Relaxed point defects in AsLaBa2Zr3O8 (P4/nmm)

Each is one defect in a periodic cell, named by the atoms that it adds and removes. Nearby atoms may have rearranged, and its site needn't be the most stable one. Unless it was free, the lattice is the bulk crystal's, which may come from another functional.

One interstitial H atom (As8Ba16HLa8O64Zr24, charge +1), loosely relaxed in HSE06:
121
Lattice="11.8591 0 0 0 11.8591 0 0 0 13.9885" pbc="T T T"
As 4.456 1.514 0.022
As 10.384 1.489 0.004
As 1.513 4.456 0.023
As 10.378 7.415 0.014
As 1.487 10.385 0.005
As 7.416 10.379 0.013
La 1.462 1.464 0.949
La 7.453 1.503 0.958
La 7.4 7.401 0.975
La 1.506 7.452 0.958
H 3.524 3.523 1.887
O 3.143 3.143 2.701
O 2.75 0.25 2.793
O 8.705 0.187 2.797
Zr 4.528 1.347 2.825
Zr 10.378 1.475 2.82
O 6.133 2.736 2.788
O 0.25 2.75 2.794
O 8.934 2.993 2.842
Zr 7.406 4.438 2.81
Zr 1.347 4.528 2.825
O 2.736 6.134 2.788
O 8.692 6.12 2.797
Zr 4.439 7.406 2.81
Zr 10.348 7.438 2.814
O 0.187 8.705 2.796
O 6.119 8.693 2.798
O 2.993 8.934 2.842
O 8.922 8.922 2.848
Zr 7.438 10.348 2.814
Zr 1.475 10.377 2.82
O 5.874 5.874 2.855
O 11.763 5.879 2.906
O 5.88 11.764 2.905
O 11.82 11.82 2.862
O 4.385 1.523 4.869
Ba 7.434 1.48 4.945
O 10.375 1.491 4.894
O 1.523 4.385 4.869
O 7.414 4.437 4.892
Ba 10.319 4.447 4.918
Ba 4.452 4.452 4.891
Ba 1.479 7.435 4.945
O 4.436 7.414 4.892
Ba 7.401 7.401 4.938
O 10.359 7.435 4.894
Ba 4.447 10.319 4.918
O 1.491 10.375 4.894
O 7.434 10.359 4.894
Ba 10.379 10.379 4.89
Ba 1.456 1.455 4.964
O 0.041 0.042 6.996
O 5.961 0.037 6.971
Zr 4.44 1.478 7.004
Zr 10.373 1.48 7.017
O 2.905 2.906 7.039
O 8.839 2.91 7.018
O 5.878 3.005 6.982
O 11.807 3.011 6.988
Zr 1.477 4.441 7.004
Zr 7.403 4.443 7.011
O 3.004 5.878 6.981
O 8.937 5.878 6.985
O 0.037 5.961 6.971
O 5.961 5.961 6.999
Zr 4.442 7.403 7.011
Zr 10.372 7.412 7.005
O 2.91 8.839 7.017
O 8.838 8.838 7.039
O 5.878 8.937 6.986
O 11.812 8.939 6.991
Zr 1.48 10.374 7.017
Zr 7.411 10.373 7.005
O 3.011 11.807 6.987
O 8.939 11.812 6.99
O 4.465 1.469 9.103
O 10.39 1.476 9.109
Ba 4.448 4.448 9.07
O 1.469 4.466 9.103
O 7.406 4.456 9.104
Ba 10.38 4.451 9.081
O 4.455 7.406 9.104
O 10.399 7.396 9.108
O 1.477 10.391 9.109
Ba 4.45 10.381 9.081
O 7.396 10.4 9.108
Ba 10.376 10.376 9.083
Ba 1.483 1.483 9.159
Ba 7.411 1.48 9.154
Ba 1.479 7.413 9.153
Ba 7.413 7.414 9.154
Zr 4.452 1.485 11.191
Zr 10.382 1.485 11.198
O 5.863 3.044 11.164
O 11.799 3.04 11.174
O 3.06 3.06 11.165
O 8.993 3.062 11.169
Zr 1.484 4.453 11.191
Zr 7.426 4.453 11.191
O 5.848 5.848 11.177
O 11.777 5.844 11.196
O 3.044 5.863 11.164
O 8.972 5.866 11.166
Zr 4.452 7.427 11.191
Zr 10.383 7.417 11.198
O 3.062 8.994 11.169
O 5.867 8.971 11.164
O 8.991 8.991 11.168
O 11.797 8.969 11.172
Zr 1.484 10.383 11.198
Zr 7.416 10.384 11.198
O 3.04 11.798 11.176
O 5.843 11.777 11.196
O 8.969 11.797 11.172
O 11.775 11.776 11.184
La 4.469 4.471 12.913
La 10.388 4.457 12.987
La 4.457 10.389 12.988
La 10.376 10.379 12.986
As 7.42 4.446 13.986
As 4.449 7.421 13.986

One interstitial H atom (As8Ba16HLa8O64Zr24, atomic moments summing to 0.5 μB), loosely relaxed in HSE06:
121
Lattice="11.8591 0 0 0 11.8591 0 0 0 13.9885" pbc="T T T"
As 10.351 1.485 0.029
As 7.404 4.445 0.009
As 1.497 4.462 0.025
As 4.437 7.416 0.006
As 10.357 7.413 0.012
As 1.497 10.364 0.024
As 7.4 10.374 0.01
H 3.082 1.446 1.017
La 7.411 1.474 1.132
La 1.469 7.408 1.092
La 7.399 7.416 1.066
O 5.992 0.073 2.826
O 8.8 0.083 2.832
Zr 4.309 1.48 2.776
Zr 10.455 1.481 2.789
O 5.998 2.876 2.829
O 8.796 2.868 2.827
Zr 1.47 4.367 2.792
Zr 7.388 4.423 2.821
O 0.068 6.006 2.821
O 2.856 6.013 2.832
O 5.989 6.002 2.837
O 8.797 6.003 2.841
Zr 4.411 7.409 2.816
Zr 10.378 7.408 2.816
O 0.069 8.809 2.822
O 2.853 8.8 2.824
O 5.989 8.81 2.847
O 8.793 8.805 2.842
Zr 7.387 10.394 2.818
Zr 1.47 10.455 2.796
O 2.983 3.022 3.1
O 11.825 2.987 3.063
O 2.984 11.795 3.108
O 11.832 11.84 3.057
Ba 4.432 4.438 4.836
Ba 10.366 4.438 4.831
Ba 4.431 10.382 4.839
Ba 10.367 10.383 4.83
Ba 1.463 1.482 4.898
O 4.495 1.479 4.922
Ba 7.388 1.48 4.9
O 10.298 1.478 4.936
O 7.399 4.445 4.917
O 1.449 4.524 4.938
Ba 1.462 7.411 4.901
O 4.429 7.408 4.914
Ba 7.398 7.409 4.921
O 10.373 7.406 4.916
O 1.447 10.292 4.939
O 7.398 10.382 4.916
O 2.935 0.011 7.025
Zr 4.431 1.482 6.961
Zr 10.357 1.481 6.978
O 2.962 2.979 7.013
O 11.855 2.951 7.029
Zr 7.398 4.448 7.007
Zr 1.464 4.451 6.976
O 5.908 5.922 7.038
Zr 4.433 7.412 7.002
Zr 10.362 7.41 7.007
O 8.89 8.905 7.044
Zr 1.462 10.372 6.977
Zr 7.396 10.377 7.006
O 11.832 11.847 7.013
O 8.856 0.017 7.072
O 5.935 2.948 7.064
O 8.885 2.973 7.068
O 8.866 5.943 7.054
O 11.835 5.926 7.069
O 2.933 5.951 7.072
O 0 8.87 7.077
O 2.96 8.9 7.067
O 5.93 8.88 7.054
O 5.909 11.851 7.053
Ba 4.445 4.458 9.036
Ba 4.44 10.372 9.045
Ba 10.35 10.365 9.046
Ba 1.46 1.48 9.063
O 4.412 1.483 9.141
Ba 7.393 1.484 9.054
O 7.393 4.447 9.134
Ba 10.354 4.456 9.056
Ba 1.462 7.411 9.052
O 4.437 7.406 9.13
Ba 7.401 7.411 9.118
O 10.376 7.409 9.137
O 7.395 10.394 9.134
O 10.405 1.469 9.156
O 1.468 4.421 9.151
O 1.452 10.411 9.152
Zr 4.481 1.484 11.173
Zr 10.304 1.484 11.203
O 8.971 3.046 11.172
O 5.744 3.129 11.192
Zr 1.466 4.51 11.196
Zr 7.402 4.472 11.202
O 3.113 5.766 11.189
O 8.984 5.832 11.191
O 5.9 5.913 11.177
O 11.776 5.855 11.179
Zr 4.465 7.412 11.188
Zr 10.332 7.416 11.204
O 8.896 8.911 11.158
O 3.039 8.988 11.17
O 5.822 8.993 11.186
O 11.684 9.068 11.208
Zr 1.465 10.317 11.194
Zr 7.406 10.354 11.204
O 9.051 11.702 11.2
O 5.828 11.781 11.176
O 2.856 2.873 11.337
O 2.945 0.003 11.358
O 0.081 0.094 11.374
O 11.848 2.967 11.372
La 4.45 4.495 13.011
La 10.369 4.454 13.037
La 4.461 10.333 12.996
La 1.488 1.492 13.056
La 10.355 10.373 13.05
As 4.546 1.489 13.977

One interstitial H atom (As8Ba16HLa8O64Zr24, charge -1), relaxed in HSE06:
121
Lattice="11.8591 0 0 0 11.8591 0 0 0 13.9885" pbc="T T T"
As 10.38 1.49 0.032
As 1.502 4.486 0.026
As 4.444 7.412 0.008
As 10.365 7.414 0.008
As 1.508 10.326 0.029
La 7.406 1.48 1.096
La 1.469 7.409 1.092
La 7.405 7.409 1.065
H 2.444 1.456 1.429
Zr 4.142 1.475 2.607
O 5.965 0.068 2.76
O 8.795 0.081 2.829
Zr 10.447 1.481 2.783
O 5.968 2.881 2.763
O 8.791 2.87 2.827
Zr 1.461 4.364 2.787
Zr 7.359 4.402 2.796
O 0.065 6.005 2.812
O 2.85 6.015 2.825
O 5.984 6.002 2.829
O 8.793 6.003 2.837
Zr 4.407 7.408 2.815
Zr 10.368 7.408 2.808
O 0.064 8.812 2.817
O 2.848 8.796 2.821
O 5.987 8.807 2.831
O 8.789 8.804 2.835
Zr 7.358 10.414 2.795
Zr 1.461 10.455 2.789
O 11.815 2.991 3.061
O 11.823 11.835 3.057
O 2.994 3.064 3.167
O 2.998 11.748 3.185
Ba 4.446 4.415 4.826
Ba 10.352 4.439 4.813
Ba 4.449 10.402 4.835
Ba 10.351 10.383 4.811
Ba 1.46 1.482 4.905
O 4.485 1.48 4.923
Ba 7.332 1.479 4.852
O 10.302 1.479 4.929
O 7.382 4.431 4.904
O 1.421 4.538 4.937
Ba 1.463 7.41 4.894
O 4.438 7.409 4.912
Ba 7.397 7.409 4.901
O 10.386 7.406 4.911
O 1.419 10.272 4.939
O 7.379 10.392 4.903
Zr 4.428 1.483 6.93
O 2.928 0.01 7.016
Zr 10.358 1.481 6.972
O 0.002 2.948 7.034
O 2.963 2.988 7.002
Zr 7.403 4.445 6.999
Zr 1.466 4.452 6.972
O 5.912 5.921 7.042
O 8.865 5.947 7.027
Zr 4.436 7.413 7.001
Zr 10.367 7.41 7.006
O 8.9 8.91 7.015
Zr 1.465 10.372 6.973
Zr 7.401 10.38 6.998
O 11.829 11.843 7.012
O 8.857 0.02 7.064
O 5.942 2.948 7.07
O 8.895 2.981 7.063
O 11.835 5.924 7.086
O 2.933 5.956 7.066
O 0.008 8.863 7.1
O 2.968 8.904 7.064
O 5.94 8.875 7.057
O 5.909 11.846 7.06
Ba 4.451 4.454 9.036
Ba 1.481 1.484 9.093
O 4.382 1.488 9.136
Ba 7.403 1.483 9.062
Ba 10.371 4.449 9.068
O 7.42 4.46 9.126
Ba 1.473 7.411 9.077
O 4.44 7.405 9.132
Ba 7.407 7.413 9.119
O 10.36 7.408 9.134
Ba 4.447 10.379 9.052
O 7.426 10.378 9.123
Ba 10.361 10.37 9.052
O 10.408 1.464 9.155
O 1.495 4.412 9.153
O 1.474 10.425 9.156
O 5.87 11.789 11.12
Zr 4.512 1.485 11.174
Zr 10.344 1.485 11.211
O 8.967 3.029 11.176
O 5.765 3.139 11.151
Zr 1.483 4.497 11.202
Zr 7.419 4.47 11.196
O 3.138 5.756 11.196
O 9.017 5.818 11.195
O 5.925 5.923 11.172
O 11.817 5.883 11.172
Zr 4.475 7.411 11.196
Zr 10.354 7.417 11.204
O 8.918 8.913 11.161
O 3.047 8.979 11.169
O 5.833 8.999 11.188
O 11.708 9.062 11.2
Zr 1.484 10.335 11.203
Zr 7.425 10.357 11.195
O 9.071 11.699 11.21
O 11.817 3.022 11.34
O 0.087 0.08 11.369
O 2.876 2.872 11.381
O 2.994 11.841 11.384
La 4.475 4.465 13.018
La 10.375 4.455 13.033
La 4.476 10.357 13.009
La 10.38 10.378 13.044
La 1.621 1.476 13.28
As 4.65 1.481 13.909
As 7.424 4.459 13.985
As 7.424 10.361 13.984
